Relaxed structures: Pmmn Cu3Sn(100) on Fddd TiSi2(001)

3 cells of Cu3Sn(100) on 4 of TiSi2(001), with [001] along [100]; the film is strained by +0.4% and +0.4% in the plane and −0.2% along its normal. The learned potential PET-MAD placed the film on the substrate, for up to three pairs of terminations. DFT then relaxed up to 6 Å on each side of the interface, with the rest of the substrate held and the rest of the film rigid, and the same atoms of each slab alone.

The interface (54 Cu, 48 Si, 18 Sn and 24 Ti atoms), relaxed in r2SCAN+rVV10:
144
Lattice="-2.399 4.1312 0 -14.2278 -8.2623 0 0 0 38.4" pbc="T T F"
Si -11.846 -6.775 7.43
Si -14.252 -5.621 7.432
Ti -11.874 -4.132 7.408
Ti -7.118 -4.132 7.408
Si -9.489 -2.644 7.43
Si -4.732 -2.644 7.43
Si -11.894 -1.49 7.432
Si -7.138 -1.49 7.432
Ti -4.761 -0.001 7.408
Ti -0.004 -0.001 7.408
Si -2.375 1.488 7.43
Si -4.78 2.642 7.432
Si -14.207 -6.886 9.539
Si -11.893 -5.511 9.537
Ti -14.25 -4.132 9.511
Ti -9.493 -4.132 9.511
Si -11.85 -2.755 9.539
Si -7.093 -2.755 9.539
Si -9.536 -1.379 9.537
Si -4.78 -1.379 9.537
Ti -7.136 0 9.511
Ti -2.379 0 9.511
Si -4.736 1.376 9.539
Si -2.422 2.752 9.537
Ti -10.672 -6.197 11.646
Si -13.033 -4.793 11.643
Si -8.277 -4.793 11.643
Si -15.469 -3.47 11.643
Si -10.712 -3.47 11.643
Ti -8.314 -2.066 11.646
Ti -3.558 -2.066 11.646
Si -5.919 -0.661 11.643
Si -1.163 -0.661 11.643
Si -8.355 0.661 11.643
Si -3.598 0.661 11.643
Ti -1.2 2.065 11.646
Ti -13.041 -6.196 13.741
Ti -3.577 2.066 13.743
Si -15.401 -4.797 13.762
Si -10.632 -4.798 13.762
Si -13.079 -3.471 13.756
Si -8.335 -3.462 13.781
Ti -10.687 -2.066 13.755
Ti -5.939 -2.055 13.753
Si -8.306 -0.652 13.767
Si -3.53 -0.663 13.755
Si -5.986 0.672 13.761
Si -1.204 0.659 13.761
Si -14.255 -5.539 15.865
Ti -11.849 -4.155 15.897
Ti -7.113 -4.117 15.947
Si -14.227 -2.754 15.857
Si -9.47 -2.718 15.911
Si -4.704 -2.696 15.887
Si -11.916 -1.424 15.89
Si -7.169 -1.365 15.868
Ti -4.746 0.027 15.892
Si -2.351 1.383 15.852
Si -4.81 2.716 15.866
Ti -2.389 4.114 15.929
Ti -2.387 -0.016 17.933
Si -14.272 -6.822 18.028
Si -11.857 -5.607 18.001
Ti -14.307 -4.139 17.96
Ti -9.552 -4.135 17.978
Si -7.148 -2.649 18.045
Ti -7.188 0.037 17.972
Si -2.388 2.619 18.03
Si -11.986 -2.818 18.063
Si -9.622 -1.392 18.117
Si -4.863 -1.298 18.06
Si -4.749 1.368 18.09
Cu -12.907 -6.541 19.986
Cu -10.553 -2.587 20.041
Cu -8.147 -1.67 20.021
Cu -3.352 -1.574 19.954
Cu -15.225 -5.537 20.075
Cu -7.954 -4.154 20.15
Cu -5.421 -0.087 20.133
Cu -3.328 1.398 20.079
Cu -12.778 -3.987 20.168
Sn -0.911 0.001 20.328
Sn -10.451 -5.338 20.386
Sn -5.59 -2.959 20.388
Sn -14.457 -4.012 22.232
Cu -14.376 -6.735 22.296
Cu -12.153 -5.408 22.333
Cu -11.889 -2.867 22.315
Cu -7.313 -2.756 22.321
Cu -4.8 -1.335 22.302
Cu -2.584 0.036 22.345
Sn -4.891 1.406 22.319
Cu -2.446 2.596 22.296
Cu -9.577 -3.968 22.4
Sn -9.623 -1.325 22.353
Cu -7.063 -0.29 22.364
Cu -12.874 -6.693 24.44
Cu -15.151 -5.53 24.414
Sn -10.405 -5.528 24.44
Cu -12.77 -4.123 24.432
Sn -5.605 -2.811 24.446
Cu -3.352 -1.223 24.445
Sn -0.871 -0.013 24.45
Cu -3.233 1.374 24.447
Cu -8.114 -3.962 24.478
Cu -10.441 -2.789 24.47
Cu -7.953 -1.427 24.46
Cu -5.628 -0.081 24.457
Sn -14.388 -4.078 26.545
Sn -9.645 -1.324 26.545
Sn -4.903 1.43 26.545
Cu -14.358 -6.808 26.585
Cu -12.032 -5.456 26.584
Cu -9.616 -4.054 26.585
Cu -11.908 -2.891 26.6
Cu -7.29 -2.702 26.584
Cu -4.873 -1.3 26.585
Cu -7.165 -0.137 26.6
Cu -2.547 0.052 26.584
Cu -2.422 2.617 26.6
Cu -12.804 -6.8 28.689
Cu -15.091 -5.481 28.706
Sn -10.383 -5.508 28.7
Cu -12.821 -4.161 28.708
Cu -8.062 -4.046 28.689
Sn -5.641 -2.754 28.7
Cu -10.348 -2.727 28.706
Cu -8.078 -1.407 28.708
Cu -3.319 -1.292 28.689
Cu -5.606 0.027 28.706
Sn -0.898 0 28.7
Cu -3.335 1.347 28.708
Cu -11.912 -2.877 30.745
Cu -7.169 -0.122 30.745
Cu -2.427 2.632 30.745
Cu -14.323 -6.803 30.752
Cu -12.05 -5.483 30.753
Cu -9.581 -4.049 30.752
Cu -7.307 -2.729 30.753
Cu -4.838 -1.295 30.752
Cu -2.564 0.025 30.753
Sn -14.381 -4.089 31.086
Sn -9.638 -1.335 31.086
Sn -4.896 1.419 31.086

The strained slab of Pmmn Cu3Sn(100) alone (54 Cu and 18 Sn atoms), relaxed in r2SCAN+rVV10:
72
Lattice="-2.399 4.1312 0 -14.2278 -8.2623 0 0 0 25.6" pbc="T T F"
Sn -10.366 -5.506 7.209
Sn -5.626 -2.752 7.211
Sn -0.891 -0.003 7.21
Cu -12.853 -6.695 7.545
Cu -15.182 -5.564 7.524
Cu -12.683 -4.113 7.522
Cu -8.096 -3.956 7.54
Cu -10.415 -2.792 7.521
Cu -7.953 -1.363 7.524
Cu -3.354 -1.214 7.54
Cu -5.672 -0.036 7.523
Cu -3.232 1.382 7.522
Cu -14.409 -6.883 9.585
Cu -11.918 -5.435 9.585
Sn -14.36 -4.101 9.564
Cu -9.661 -4.123 9.584
Cu -11.951 -2.782 9.598
Cu -7.181 -2.682 9.586
Cu -4.922 -1.371 9.584
Sn -9.617 -1.341 9.578
Cu -7.208 -0.031 9.598
Cu -2.441 0.072 9.584
Sn -4.878 1.411 9.587
Cu -2.47 2.723 9.598
Cu -12.849 -6.701 11.691
Cu -15.139 -5.547 11.708
Cu -12.718 -4.14 11.708
Cu -8.111 -3.942 11.695
Cu -10.403 -2.797 11.711
Cu -7.97 -1.384 11.712
Cu -3.37 -1.182 11.697
Cu -5.663 -0.046 11.714
Cu -3.222 1.373 11.713
Sn -10.362 -5.526 11.767
Sn -5.618 -2.774 11.767
Sn -0.875 -0.018 11.767
Sn -14.381 -4.067 13.822
Sn -9.638 -1.312 13.822
Sn -4.895 1.442 13.822
Cu -14.351 -6.797 13.862
Cu -12.025 -5.445 13.862
Cu -9.609 -4.043 13.862
Cu -11.9 -2.88 13.877
Cu -7.282 -2.691 13.862
Cu -4.866 -1.289 13.862
Cu -7.158 -0.126 13.877
Cu -2.54 0.064 13.862
Cu -2.415 2.628 13.877
Cu -12.797 -6.789 15.967
Cu -15.084 -5.47 15.983
Sn -10.376 -5.497 15.977
Cu -12.813 -4.15 15.985
Cu -8.054 -4.035 15.967
Cu -10.341 -2.715 15.983
Sn -5.633 -2.743 15.977
Cu -8.071 -1.396 15.985
Cu -3.312 -1.281 15.967
Cu -5.598 0.039 15.983
Sn -0.891 0.011 15.977
Cu -3.328 1.358 15.985
Cu -14.316 -6.792 18.029
Cu -12.042 -5.472 18.03
Cu -9.573 -4.038 18.029
Cu -11.905 -2.865 18.022
Cu -7.3 -2.718 18.03
Cu -4.831 -1.284 18.029
Cu -7.162 -0.111 18.022
Cu -2.557 0.036 18.03
Cu -2.42 2.643 18.022
Sn -14.373 -4.078 18.364
Sn -9.631 -1.324 18.364
Sn -4.888 1.43 18.364
